Relaxed surfaces of TlAlTe2 (I4/mcm)

Miller indices refer to the conventional cell with roughly a = 8.4 Å, c = 6.8 Å. A slab's termination, or an adsorbate's site, needn't be the most stable one. Unless it was free, the lattice is the bulk crystal's, which may come from another functional.

A (110) slab (6 Al, 12 Te and 6 Tl atoms), relaxed in r2SCAN+rVV10:
24
Lattice="6.8125 0 0 3.4062 6.0302 0 0 0 32.4906" pbc="T T F"
Tl 1.703 0 7.599
Te 6.812 3.015 8.165
Te 3.383 1.009 10.214
Al 5.134 2.989 10.186
Al 8.491 3.041 10.186
Te 3.429 5.021 10.214
Te 6.812 3.015 12.227
Tl 1.703 0 13.211
Tl 5.109 0 13.258
Te 3.406 3.015 14.222
Te 6.808 0.994 16.245
Al 1.705 3.011 16.245
Al 5.108 3.019 16.245
Te 6.817 5.036 16.245
Te 3.406 3.015 18.268
Tl 5.109 0 19.233
Tl 1.703 0 19.28
Te 6.812 3.015 20.264
Te 3.383 1.009 22.277
Al 5.134 2.989 22.304
Al 8.491 3.041 22.304
Te 3.429 5.021 22.277
Te 6.812 3.015 24.326
Tl 1.703 0 24.891

A (110) slab (6 Al, 12 Te and 6 Tl atoms), relaxed in r2SCAN+rVV10 with the first 11 atoms held:
24
Lattice="6.8125 0 0 3.4062 6.0302 0 0 0 31.4972" pbc="T T F"
Te 6.812 3.015 12.237
Tl 1.703 0 13.23
Tl 5.109 0 13.23
Te 3.406 3.015 14.224
Te 6.812 0.993 16.245
Al 1.703 3.015 16.245
Al 5.109 3.015 16.245
Te 6.812 5.037 16.245
Te 3.406 3.015 18.267
Tl 1.703 0 19.26
Tl 5.109 0 19.26
Tl 1.703 0 7.36
Tl 5.109 0 7.36
Te 6.812 3.015 8.128
Te 3.406 1.005 10.154
Al 5.138 3.015 10.218
Al 8.487 3.015 10.218
Te 3.406 5.026 10.154
Te 6.812 3.015 20.056
Te 3.406 0.997 22.144
Al 5.116 3.015 22.123
Al 8.509 3.015 22.123
Te 3.406 5.034 22.144
Te 6.812 3.015 24.09

A (100) slab (6 Al, 12 Te and 6 Tl atoms), relaxed in r2SCAN+rVV10:
24
Lattice="6.8125 0 0 0 8.528 0 0 0 25.7871" pbc="T T F"
Te 0 2.822 7.191
Te 3.406 5.706 7.191
Al 1.703 4.264 8.566
Al 5.109 4.264 8.566
Tl 1.703 0 8.783
Tl 5.109 0 8.783
Te 3.406 2.842 10.053
Te 0 5.686 10.053
Te 0 1.43 11.463
Te 3.406 7.098 11.463
Al 1.703 0 12.894
Al 5.109 0 12.894
Tl 1.703 4.264 12.894
Tl 5.109 4.264 12.894
Te 3.406 1.43 14.324
Te 0 7.098 14.324
Te 0 2.842 15.734
Te 3.406 5.686 15.734
Tl 1.703 0 17.004
Tl 5.109 0 17.004
Al 1.703 4.264 17.222
Al 5.109 4.264 17.222
Te 3.406 2.822 18.596
Te 0 5.706 18.596
